Relaxed structures from a DFT study of F at the coincidence interface of Rh(111) with O-terminated α-quartz SiO2(0001)

They can include metastable forms and reference structures, such as a clean host or a free molecule. Learned potentials proposed many of the starting structures, and made any amorphous part.

A periodic cell (FO48Rh92Si20), relaxed in r2SCAN with the first 25 atoms held:
161
Lattice="9.4058 2.3273 0 -6.7184 6.982 0 1.2485 0.1723 25.9086" pbc="T T T"
Si 6.759 2.801 22.11
Si -1.368 5.138 22.058
Si 3.538 5.823 22.062
Si 2.086 1.313 22.208
O 3.373 4.377 22.746
O -1.417 3.805 22.944
O 6.399 4.162 22.872
O -1.533 6.417 23.088
O -4.511 6.906 23.083
O 6.554 1.607 23.213
O 1.36 2.375 23.244
O 3.611 6.901 23.314
Rh -2.983 6.443 24.559
Rh 3.714 4.147 24.734
Rh -0.254 1.803 24.829
Rh 5.121 1.808 24.815
Rh 1.062 4.144 24.845
Rh 6.403 4.155 24.824
Rh -0.327 6.392 24.82
Rh 5.032 6.444 24.834
Rh 1.053 8.769 24.837
Rh 3.719 8.832 24.817
Rh 2.431 1.874 24.937
Rh -1.655 4.065 24.865
Rh 2.333 6.461 24.858
Rh 2.517 0.869 1.039
Rh 3.834 3.201 1.032
Rh 6.529 3.21 1.033
Rh -2.912 5.523 1.05
Rh -0.209 5.517 1.028
Rh 5.15 5.526 1.043
Rh 1.163 7.863 1.042
Rh -0.182 0.852 1.099
Rh -1.553 3.201 1.099
Rh 1.167 3.208 1.105
Rh 2.489 5.518 1.107
Rh -1.536 7.836 1.113
Rh 3.855 7.857 1.054
Rh 2.507 2.405 3.243
Rh 7.876 2.398 3.231
Rh -4.221 4.743 3.232
Rh -5.555 7.059 3.246
Rh -0.188 7.051 3.248
Rh -0.184 2.406 3.253
Rh 5.196 2.401 3.267
Rh -1.541 4.724 3.268
Rh 1.156 4.739 3.262
Rh 3.847 4.728 3.251
Rh 6.537 4.724 3.255
Rh -2.861 7.056 3.279
Rh 2.502 7.054 3.278
Rh 1.167 1.635 5.441
Rh 6.544 1.634 5.445
Rh -2.873 3.953 5.444
Rh -0.177 3.959 5.442
Rh 5.196 3.959 5.446
Rh 7.888 3.954 5.444
Rh 2.518 8.616 5.445
Rh 3.853 1.635 5.455
Rh 2.513 3.959 5.451
Rh -4.212 6.288 5.452
Rh -1.517 6.281 5.452
Rh 1.181 6.289 5.453
Rh 3.855 6.286 5.454
Rh -0.171 0.859 7.634
Rh 2.5 0.862 7.632
Rh -1.501 3.172 7.634
Rh 1.171 3.194 7.642
Rh 6.554 3.183 7.645
Rh -2.851 5.498 7.636
Rh -0.152 5.516 7.616
Rh 5.21 5.516 7.625
Rh -1.507 7.839 7.638
Rh 1.197 7.846 7.628
Rh 3.853 3.189 7.657
Rh 2.524 5.506 7.691
Rh 3.863 7.839 7.665
Rh -2.882 7.063 9.746
Rh -0.162 2.382 9.839
Rh 2.527 2.397 9.841
Rh 5.217 2.41 9.788
Rh -1.484 4.661 9.81
Rh 6.544 4.703 9.841
Rh -0.127 7.062 9.753
Rh 5.217 7.053 9.812
Rh 7.906 2.383 9.864
Rh 1.214 4.71 9.908
Rh 3.846 4.722 9.861
Rh -5.537 7.042 9.866
Rh 2.542 7.045 9.914
Rh -1.515 6.316 11.73
Rh 3.886 1.6 11.914
Rh -2.846 3.963 11.928
Rh 1.216 1.624 11.96
Rh 6.536 1.656 11.97
Rh 7.905 3.948 11.999
Rh -0.158 3.986 11.992
Rh 5.215 3.951 11.963
Rh -4.181 6.311 12.048
Rh 3.924 6.332 12.034
Rh 1.151 6.364 12.01
Rh 2.555 8.628 12.044
Rh 2.552 4.006 12.237
O 3.984 3.708 13.738
O 5.524 6.034 13.675
O 4.989 1.359 13.787
O 1.249 3.948 13.8
O 7.868 3.925 13.946
F -1.283 4.366 13.914
O 0.404 6.48 13.983
O 2.766 8.76 13.99
O -3.673 6.224 14.1
Rh -1.598 6.377 14.072
Si 4.366 2.522 14.789
Si 8.862 3.013 14.837
Si 1.073 5.225 14.81
Si -3.677 4.77 14.904
O 2.467 5.818 15.325
O 0.639 1.607 15.471
O 3.212 1.826 15.662
O 5.516 3.071 15.76
O -2.391 5.109 15.894
O 8.047 2.403 16.102
O 0.233 4.872 16.141
O 4.775 6.551 16.058
Si 1.864 1.513 16.506
Si 3.369 6.059 16.626
Si 6.609 2.486 16.796
Si -1.184 4.678 16.88
O -4.882 7.029 17.21
O -0.559 7.981 17.24
O -1.313 3.142 17.33
O 3.443 4.67 17.444
O 2.918 7.236 17.638
O 1.792 2.609 17.695
O 6.634 3.436 18.099
O -1.311 5.663 18.152
Si 3.715 8.476 18.317
Si 2.539 3.808 18.473
Si 7.292 4.824 18.579
Si -0.928 7.17 18.587
O 9.279 2.351 19.048
O 6.146 5.857 18.998
O 1.403 4.73 19.141
O -2.169 7.88 19.333
O 4.761 7.986 19.444
O 3.515 3.28 19.635
O 0.344 7.099 19.584
O -1.107 2.282 19.828
Si 5.681 6.875 20.154
Si 9.102 3.299 20.337
Si 1.056 5.824 20.275
Si 4.347 2.124 20.376
O 5.794 2.651 20.827
O 1.175 1.293 20.882
O -2.492 5.266 20.906
O 2.371 6.305 21.056
O 4.899 5.995 21.238
O 0.077 5.18 21.365
O 8.279 2.647 21.562
O 3.574 1.647 21.708

A periodic cell (FO48Rh91Si20), relaxed in r2SCAN with the first 25 atoms held:
160
Lattice="9.4058 2.3273 0 -6.7184 6.982 0 1.2485 0.1723 25.9086" pbc="T T T"
Si 6.759 2.801 22.11
Si -1.368 5.138 22.058
Si 3.538 5.823 22.062
Si 2.086 1.313 22.208
O 3.373 4.377 22.746
O -1.417 3.805 22.944
O 6.399 4.162 22.872
O -1.533 6.417 23.088
O -4.511 6.906 23.083
O 6.554 1.607 23.213
O 1.36 2.375 23.244
O 3.611 6.901 23.314
Rh -2.983 6.443 24.559
Rh 3.714 4.147 24.734
Rh -0.254 1.803 24.829
Rh 5.121 1.808 24.815
Rh 1.062 4.144 24.845
Rh 6.403 4.155 24.824
Rh -0.327 6.392 24.82
Rh 5.032 6.444 24.834
Rh 1.053 8.769 24.837
Rh 3.719 8.832 24.817
Rh 2.431 1.874 24.937
Rh -1.655 4.065 24.865
Rh 2.333 6.461 24.858
Rh 2.514 0.888 1.048
Rh 3.832 3.218 1.04
Rh 6.527 3.227 1.041
Rh -0.209 5.533 1.031
Rh 5.148 5.54 1.049
Rh 1.163 7.879 1.05
Rh -0.188 0.87 1.107
Rh -1.554 3.217 1.107
Rh 1.166 3.223 1.113
Rh -2.914 5.54 1.052
Rh 2.488 5.537 1.116
Rh -1.537 7.856 1.121
Rh 3.853 7.875 1.063
Rh 7.872 2.431 3.248
Rh -4.222 4.778 3.24
Rh -0.184 2.438 3.271
Rh 2.504 2.434 3.259
Rh 5.194 2.433 3.282
Rh -1.544 4.76 3.272
Rh 1.154 4.772 3.273
Rh 3.846 4.763 3.264
Rh 6.537 4.761 3.272
Rh -5.56 7.09 3.264
Rh -2.866 7.089 3.286
Rh -0.192 7.082 3.259
Rh 2.499 7.09 3.292
Rh 1.162 1.681 5.469
Rh 3.85 1.681 5.47
Rh 6.539 1.682 5.472
Rh -2.878 3.998 5.46
Rh -0.181 4.009 5.457
Rh 2.509 4.007 5.463
Rh 5.196 4.005 5.462
Rh 7.886 4 5.467
Rh -4.215 6.338 5.476
Rh -1.51 6.331 5.464
Rh 1.178 6.341 5.465
Rh 3.85 6.334 5.468
Rh 2.509 8.661 5.478
Rh -2.85 5.572 7.627
Rh -0.165 5.59 7.635
Rh 5.212 5.589 7.643
Rh -0.171 0.92 7.67
Rh 2.502 0.916 7.664
Rh -1.499 3.246 7.655
Rh 6.549 3.245 7.678
Rh 1.17 3.256 7.666
Rh 3.85 3.252 7.661
Rh 2.516 5.577 7.706
Rh -1.528 7.902 7.676
Rh 1.178 7.907 7.671
Rh 3.857 7.909 7.697
Rh 2.5 2.523 9.841
Rh 5.203 2.493 9.829
Rh -1.497 4.783 9.833
Rh 3.861 4.803 9.844
Rh -0.158 7.131 9.829
Rh 5.227 7.157 9.814
Rh 7.891 2.441 9.917
Rh -0.179 2.478 9.858
Rh 1.186 4.807 9.877
Rh 6.553 4.775 9.853
Rh -5.54 7.136 9.938
Rh -2.873 7.161 9.854
Rh 2.536 7.103 9.953
Rh 3.776 1.785 11.93
Rh -2.758 4.03 11.928
Rh -1.528 6.341 11.905
Rh 6.479 1.702 12.044
Rh 1.191 1.768 11.988
Rh -0.128 4.039 12.04
Rh 5.207 3.997 11.974
Rh 7.908 4.021 12.03
Rh 4.087 6.43 11.995
Rh -4.156 6.434 12.116
Rh 1.033 6.426 12.074
Rh 2.543 8.703 12.058
F 2.604 5.376 12.844
O 3.938 3.22 13.482
O 5.483 5.952 13.59
O 0.883 3.81 13.77
O 5.582 1.344 13.965
O 7.974 4.05 13.983
O 2.667 8.726 14.005
O 0.491 6.401 14.114
O -3.638 6.187 14.239
Rh -1.521 6.44 14.347
Si 4.559 2.393 14.736
Si 8.908 3.049 14.846
Si -3.609 4.65 14.811
Si 1.191 5.056 14.776
O -2.009 4.619 15.309
O 2.65 5.511 15.335
O 0.803 1.51 15.427
O 3.426 1.624 15.597
O 5.494 3.226 15.757
O 8.055 2.54 16.129
O 4.964 6.492 16.083
O 0.419 4.771 16.191
Si 2.045 1.44 16.44
Si 3.503 6.009 16.608
Si -1.076 4.55 16.698
Si 6.595 2.584 16.778
O -0.586 8.064 17.162
O -1.281 3.1 17.326
O -4.755 7.022 17.256
O 1.996 2.631 17.529
O 2.981 7.286 17.46
O 3.594 4.763 17.62
O -1.486 5.72 17.743
O 6.606 3.463 18.127
Si 3.742 8.469 18.278
Si -0.954 7.112 18.415
Si 2.64 3.77 18.463
Si 7.312 4.829 18.594
O 9.294 2.332 19.016
O 6.2 5.891 19.006
O 1.424 4.557 19.172
O -2.125 7.774 19.312
O 0.343 6.893 19.355
O 4.717 7.935 19.446
O 3.57 3.174 19.618
O -1.076 2.267 19.825
Si 1.067 5.731 20.219
Si 5.68 6.871 20.165
Si 9.116 3.268 20.322
Si 4.386 2.018 20.36
O 5.819 2.57 20.823
O 1.184 1.267 20.876
O -2.498 5.277 20.909
O 2.371 6.259 21.01
O 4.908 5.982 21.246
O 0.066 5.189 21.344
O 8.28 2.637 21.551
O 3.584 1.591 21.694

A periodic cell (FO48Rh92Si20), relaxed in r2SCAN with the first 25 atoms held:
161
Lattice="9.4058 2.3273 0 -6.7184 6.982 0 1.2485 0.1723 25.9086" pbc="T T T"
Si 6.759 2.801 22.11
Si -1.368 5.138 22.058
Si 3.538 5.823 22.062
Si 2.086 1.313 22.208
O 3.373 4.377 22.746
O -1.417 3.805 22.944
O 6.399 4.162 22.872
O -1.533 6.417 23.088
O -4.511 6.906 23.083
O 6.554 1.607 23.213
O 1.36 2.375 23.244
O 3.611 6.901 23.314
Rh -2.983 6.443 24.559
Rh 3.714 4.147 24.734
Rh -0.254 1.803 24.829
Rh 5.121 1.808 24.815
Rh 1.062 4.144 24.845
Rh 6.403 4.155 24.824
Rh -0.327 6.392 24.82
Rh 5.032 6.444 24.834
Rh 1.053 8.769 24.837
Rh 3.719 8.832 24.817
Rh 2.431 1.874 24.937
Rh -1.655 4.065 24.865
Rh 2.333 6.461 24.858
Rh 2.503 0.875 1.043
Rh 3.82 3.205 1.032
Rh 6.515 3.215 1.035
Rh -2.927 5.529 1.047
Rh -0.222 5.521 1.028
Rh 5.138 5.533 1.045
Rh 1.15 7.87 1.044
Rh -0.198 0.86 1.103
Rh -1.567 3.206 1.104
Rh 1.151 3.211 1.107
Rh 2.474 5.524 1.109
Rh -1.551 7.842 1.113
Rh 3.838 7.863 1.058
Rh 7.848 2.409 3.237
Rh 3.819 4.737 3.249
Rh -4.247 4.754 3.234
Rh -0.218 7.061 3.247
Rh -0.212 2.415 3.267
Rh 2.477 2.415 3.251
Rh 5.167 2.41 3.267
Rh -1.568 4.735 3.274
Rh 6.506 4.734 3.259
Rh 1.129 4.75 3.26
Rh -5.585 7.067 3.252
Rh -2.892 7.069 3.277
Rh 2.472 7.065 3.282
Rh 6.498 1.646 5.447
Rh -2.912 3.968 5.449
Rh 5.151 3.967 5.446
Rh 1.131 1.644 5.455
Rh 3.809 1.641 5.466
Rh -0.22 3.973 5.452
Rh 2.467 3.966 5.45
Rh 7.846 3.969 5.45
Rh -4.25 6.299 5.455
Rh -1.562 6.294 5.456
Rh 1.13 6.304 5.451
Rh 3.81 6.298 5.454
Rh 2.473 8.629 5.455
Rh -0.222 0.875 7.649
Rh 6.505 3.198 7.641
Rh -2.909 5.523 7.644
Rh -0.211 5.541 7.628
Rh 5.146 5.531 7.619
Rh 1.13 7.86 7.64
Rh 2.451 0.875 7.663
Rh -1.561 3.196 7.655
Rh 1.11 3.208 7.654
Rh 3.8 3.204 7.658
Rh 2.461 5.519 7.664
Rh 3.797 7.846 7.66
Rh -1.568 7.861 7.656
Rh 5.144 2.459 9.802
Rh -1.562 4.73 9.835
Rh 6.505 4.748 9.789
Rh 1.107 4.772 9.833
Rh 3.771 4.75 9.841
Rh -5.593 7.054 9.831
Rh -2.926 7.079 9.802
Rh -0.229 7.095 9.795
Rh 5.147 7.076 9.799
Rh -0.223 2.424 9.854
Rh 2.442 2.417 9.888
Rh 7.838 2.427 9.858
Rh 2.46 7.07 9.907
Rh -2.885 3.986 11.925
Rh 5.166 4.019 11.92
Rh -1.579 6.297 11.905
Rh 3.885 1.649 11.972
Rh 6.483 1.726 11.959
Rh -0.243 4.043 12.034
Rh 7.816 4.032 12.049
Rh -4.221 6.263 12.039
Rh 3.811 6.324 12.017
Rh 1.053 6.426 12.032
Rh 2.44 8.608 12.007
Rh 1.027 1.53 12.055
Rh 2.386 4.101 12.116
O 2.454 2.347 13.039
O 5.414 5.9 13.618
O 9.782 2.47 13.718
O 4.928 1.531 13.812
O 1.058 4.326 13.755
O 7.915 4.292 14.046
O -3.787 6.148 14.229
O 0.27 6.802 14.182
Rh -1.766 6.58 14.348
F 3.794 3.825 14.537
Si 8.983 3.376 14.823
Si 1.068 5.547 14.838
Si 5.742 6.945 14.813
Si 4.428 2.481 15.067
O -2.056 4.728 15.326
O 2.529 6.072 15.283
O 0.769 1.849 15.595
O 5.711 3.017 15.826
O 3.404 1.648 15.969
O 8.266 2.465 15.978
O 4.95 6.465 16.126
O 0.373 4.992 16.201
Si 1.931 1.5 16.648
Si 3.453 6.058 16.605
Si -1.117 4.698 16.71
Si 6.878 2.471 16.788
O -4.939 6.986 17.228
O -0.258 7.969 17.244
O -1.252 3.237 17.336
O 3.39 4.617 17.332
O 3.003 7.164 17.688
O -1.554 5.823 17.793
O 1.858 2.534 17.878
O 6.855 3.44 18.072
Si 3.722 8.441 18.37
Si 2.577 3.829 18.5
Si -0.955 7.185 18.474
Si 7.383 4.867 18.578
O 6.174 5.821 19.01
O 9.264 2.287 19.093
O 1.414 4.729 19.142
O -2.166 8 19.172
O 4.804 7.988 19.47
O 0.193 6.953 19.581
O 3.611 3.409 19.658
O -1.014 2.318 19.819
Si 5.708 6.854 20.16
Si 4.365 2.153 20.333
Si 9.116 3.296 20.346
Si 1.04 5.786 20.299
O 5.825 2.613 20.81
O 1.189 1.272 20.876
O -2.439 5.256 20.856
O 2.369 6.31 21.04
O 4.911 6.003 21.249
O 0.111 5.133 21.422
O 3.565 1.63 21.634
O 8.282 2.671 21.571

A slab (FO48Rh91Si20, net moment 0.7 μB), relaxed in r2SCAN with the first 25 atoms held:
160
Lattice="9.4058 2.3273 0 -6.7184 6.982 0 0 0 39.36" pbc="T T F"
Si 6.759 2.801 15.211
Si -1.368 5.138 15.159
Si 3.538 5.823 15.162
Si 2.086 1.313 15.308
O 3.373 4.377 15.846
O -1.417 3.805 16.044
O 6.399 4.162 15.973
O -1.533 6.417 16.189
O -4.511 6.906 16.183
O 1.36 2.375 16.344
O -0.164 8.589 16.314
O 3.611 6.901 16.414
Rh -2.983 6.443 17.659
Rh 3.714 4.147 17.835
Rh -0.254 1.803 17.93
Rh 5.121 1.808 17.916
Rh 1.062 4.144 17.946
Rh 6.403 4.155 17.924
Rh -0.327 6.392 17.92
Rh 5.032 6.444 17.935
Rh -5.687 6.505 17.917
Rh 1.053 8.769 17.938
Rh 2.431 1.874 18.037
Rh -1.655 4.065 17.965
Rh 2.333 6.461 17.959
O -1.008 1.524 6.524
O 3.758 2.569 6.521
O -4.145 4.897 6.539
O 0.38 6.107 6.499
O 3.197 3.741 7.469
O -4.701 6.045 7.518
O -0.066 7.268 7.523
O -1.517 2.646 7.56
Si 0.859 6.035 8.042
Si -0.591 1.414 8.085
Si 4.125 2.561 8.098
Si -3.801 4.83 8.119
O 2.368 6.277 8.49
O 0.896 1.685 8.584
O 5.584 2.908 8.634
O -2.351 5.138 8.697
O 3.456 1.511 9.122
O 8.156 2.642 9.065
O 0.23 5.001 9.105
O 4.898 6.105 9.115
Si 1.97 1.364 9.742
Si 6.69 2.545 9.747
Si 3.395 5.96 9.691
Si -1.219 4.814 9.791
O 3.218 4.479 10.315
O -4.934 6.851 10.319
O -0.269 8.048 10.333
O -1.295 3.297 10.351
O 3.126 7.011 10.891
O 1.785 2.402 10.974
O 6.606 3.58 10.985
O -1.404 5.822 11.043
Si -5.677 6.042 11.511
Si -2.098 2.58 11.568
Si 2.479 3.737 11.559
Si -0.883 7.244 11.598
O -3.243 3.576 12.082
O 1.359 4.685 12.221
O 2.533 9.228 12.166
O -2.122 8.008 12.301
O 3.555 3.38 12.707
O -4.618 5.713 12.672
O 0.303 7.036 12.677
O -1.087 2.246 12.791
Si -3.704 4.544 13.283
Si -0.313 0.957 13.398
Si 4.353 2.175 13.425
Si 1.047 5.783 13.367
O 5.796 2.666 13.923
O 1.147 1.296 13.987
O -2.453 5.268 13.987
O 2.383 6.271 14.119
O 4.922 5.984 14.359
O 0.096 5.16 14.494
O 8.267 2.674 14.641
O 3.553 1.639 14.726
Rh 5.074 3.371 20.043
Rh 7.771 3.383 20.048
Rh 1.029 5.69 20.044
Rh 1.055 1.026 20.119
Rh 3.756 1.041 20.056
Rh -3.014 3.374 20.058
Rh -0.314 3.372 20.118
Rh 2.402 3.376 20.123
Rh -4.316 5.702 20.071
Rh -1.672 5.695 20.062
Rh 3.725 5.689 20.122
Rh -0.296 8.008 20.129
Rh 2.404 8.038 20.061
Rh -1.643 2.57 22.282
Rh 1.045 2.578 22.289
Rh 3.737 2.575 22.265
Rh 6.424 2.573 22.283
Rh 9.104 2.569 22.258
Rh -2.989 4.915 22.252
Rh -0.31 4.898 22.29
Rh 2.385 4.909 22.283
Rh 5.077 4.899 22.262
Rh -4.328 7.228 22.268
Rh -1.631 7.23 22.295
Rh 1.041 7.223 22.276
Rh 3.733 7.224 22.302
Rh -0.297 1.798 24.473
Rh 2.391 1.795 24.477
Rh 5.073 1.796 24.483
Rh -1.647 4.125 24.476
Rh 1.041 4.126 24.48
Rh 3.731 4.117 24.465
Rh 6.421 4.127 24.467
Rh -5.674 6.456 24.474
Rh -2.99 6.451 24.472
Rh -0.3 6.452 24.485
Rh 2.388 6.458 24.481
Rh 5.074 6.454 24.473
Rh 1.045 8.786 24.477
Rh 1.043 1.029 26.668
Rh 3.735 1.027 26.679
Rh -2.993 3.357 26.667
Rh -0.306 3.352 26.69
Rh 2.393 3.358 26.682
Rh 5.076 3.357 26.672
Rh 7.756 3.354 26.683
Rh -4.335 5.673 26.686
Rh -1.639 5.678 26.68
Rh 1.045 5.683 26.677
Rh 3.734 5.674 26.683
Rh -0.301 8.01 26.693
Rh 2.391 8.004 26.68
Rh 1.046 2.576 28.844
Rh 9.108 2.579 28.84
Rh -2.984 4.899 28.849
Rh 5.078 4.904 28.848
Rh -4.332 7.232 28.843
Rh -1.623 2.563 28.899
Rh 3.708 2.564 28.897
Rh 6.413 2.579 28.856
Rh -0.297 4.904 28.856
Rh 2.389 4.909 28.852
Rh -1.646 7.229 28.856
Rh 1.045 7.233 28.855
Rh 3.733 7.257 28.902
Rh -0.336 1.816 31.022
Rh 2.417 1.825 31.023
Rh 5.079 1.804 31.012
Rh -1.651 4.134 31.011
Rh 3.737 4.138 31.01
Rh 6.406 4.13 31.012
Rh 1.043 4.162 31.001
Rh -5.675 6.417 31.023
Rh -2.96 6.442 31
Rh 5.079 6.447 31.011
Rh -0.302 6.455 31.012
Rh 2.383 6.452 31.012
Rh 1.017 8.768 31.001
F 1.039 1.041 32.582

A slab (O48Rh92Si20, net moment 5.9 μB), relaxed in r2SCAN with the first 25 atoms held:
160
Lattice="9.4058 2.3273 0 -6.7184 6.982 0 0 0 39.36" pbc="T T F"
Si 6.759 2.801 15.211
Si -1.368 5.138 15.159
Si 3.538 5.823 15.162
Si 2.086 1.313 15.308
O 3.373 4.377 15.846
O -1.417 3.805 16.044
O 6.399 4.162 15.973
O -1.533 6.417 16.189
O -4.511 6.906 16.183
O 1.36 2.375 16.344
O -0.164 8.589 16.314
O 3.611 6.901 16.414
Rh -2.983 6.443 17.659
Rh 3.714 4.147 17.835
Rh -0.254 1.803 17.93
Rh 5.121 1.808 17.916
Rh 1.062 4.144 17.946
Rh 6.403 4.155 17.924
Rh -0.327 6.392 17.92
Rh 5.032 6.444 17.935
Rh -5.687 6.505 17.917
Rh 1.053 8.769 17.938
Rh 2.431 1.874 18.037
Rh -1.655 4.065 17.965
Rh 2.333 6.461 17.959
O -1.006 1.521 6.524
O 3.759 2.568 6.522
O -4.15 4.895 6.54
O 0.38 6.109 6.499
O 3.198 3.74 7.47
O -4.703 6.044 7.519
O -0.065 7.27 7.523
O -1.517 2.643 7.559
Si 0.858 6.036 8.043
Si -0.591 1.413 8.085
Si 4.125 2.56 8.099
Si -3.803 4.829 8.12
O 2.367 6.278 8.492
O 0.896 1.687 8.586
O 5.584 2.907 8.636
O -2.353 5.136 8.695
O 3.455 1.509 9.122
O 8.156 2.641 9.065
O 0.229 5.002 9.105
O 4.896 6.104 9.117
Si 1.969 1.363 9.743
Si 6.691 2.544 9.748
Si 3.394 5.959 9.692
Si -1.221 4.814 9.791
O 3.216 4.477 10.315
O -4.936 6.85 10.318
O -0.268 8.047 10.334
O -1.296 3.298 10.351
O 3.126 7.009 10.894
O 1.786 2.399 10.976
O 6.607 3.579 10.986
O -1.407 5.822 11.042
Si -5.677 6.041 11.511
Si -2.098 2.58 11.568
Si 2.478 3.736 11.56
Si -0.884 7.244 11.598
O -3.244 3.575 12.083
O 1.357 4.684 12.22
O 2.532 9.227 12.166
O -2.122 8.009 12.3
O 3.555 3.381 12.708
O -4.616 5.714 12.672
O 0.301 7.034 12.678
O -1.086 2.245 12.79
Si -3.703 4.544 13.283
Si -0.312 0.957 13.398
Si 4.353 2.175 13.425
Si 1.046 5.782 13.368
O 5.796 2.666 13.923
O 1.147 1.295 13.987
O -2.452 5.267 13.986
O 2.384 6.27 14.118
O 4.922 5.985 14.36
O 0.097 5.159 14.496
O 8.267 2.674 14.641
O 3.553 1.639 14.726
Rh 5.074 3.373 20.045
Rh 7.77 3.383 20.047
Rh 1.03 5.691 20.044
Rh 1.056 1.028 20.119
Rh 3.757 1.04 20.054
Rh -3.014 3.374 20.058
Rh -0.313 3.373 20.117
Rh 2.403 3.378 20.122
Rh -4.314 5.702 20.071
Rh -1.672 5.696 20.061
Rh 3.727 5.69 20.123
Rh -0.295 8.009 20.128
Rh 2.404 8.039 20.059
Rh -1.639 2.573 22.277
Rh 1.047 2.578 22.29
Rh 3.738 2.573 22.26
Rh 6.425 2.576 22.285
Rh 9.105 2.571 22.258
Rh -2.987 4.916 22.253
Rh -0.307 4.9 22.291
Rh 2.388 4.91 22.282
Rh 5.078 4.901 22.266
Rh -4.327 7.228 22.27
Rh -1.629 7.231 22.294
Rh 1.042 7.225 22.275
Rh 3.732 7.228 22.296
Rh -0.297 1.801 24.472
Rh 2.397 1.798 24.478
Rh 5.077 1.798 24.48
Rh -1.649 4.13 24.473
Rh 1.044 4.131 24.476
Rh 3.736 4.122 24.465
Rh 6.418 4.129 24.467
Rh -5.67 6.454 24.472
Rh -2.984 6.454 24.473
Rh -0.299 6.454 24.485
Rh 2.392 6.458 24.475
Rh 5.077 6.454 24.474
Rh 1.044 8.784 24.476
Rh 1.042 1.032 26.669
Rh 3.733 1.026 26.679
Rh -0.295 3.349 26.681
Rh -2.983 3.35 26.663
Rh 2.384 3.362 26.669
Rh 5.075 3.353 26.674
Rh 7.767 3.356 26.672
Rh -4.329 5.68 26.681
Rh -1.636 5.678 26.684
Rh 1.047 5.686 26.676
Rh 3.736 5.681 26.683
Rh -0.293 8.013 26.697
Rh 2.397 8.014 26.669
Rh 2.391 4.907 28.85
Rh -1.641 2.587 28.859
Rh 1.055 2.575 28.859
Rh 3.735 2.574 28.857
Rh 6.418 2.579 28.865
Rh 9.103 2.578 28.854
Rh -2.981 4.908 28.856
Rh -0.298 4.911 28.864
Rh 5.081 4.904 28.851
Rh -4.322 7.233 28.858
Rh -1.641 7.233 28.877
Rh 1.046 7.235 28.861
Rh 3.736 7.235 28.855
Rh -0.296 1.803 31.01
Rh 2.383 1.802 31.017
Rh 5.073 1.902 31.046
Rh -1.638 4.128 31.02
Rh 1.05 4.121 31.013
Rh 3.728 4.138 31.012
Rh 6.429 4.14 31.015
Rh -3.067 6.404 31.043
Rh -0.208 6.414 31.049
Rh 5.071 6.447 31.013
Rh -5.685 6.459 31.012
Rh 2.401 6.459 31.012
Rh 1.049 8.793 31.019
Rh -1.645 7.233 32.865
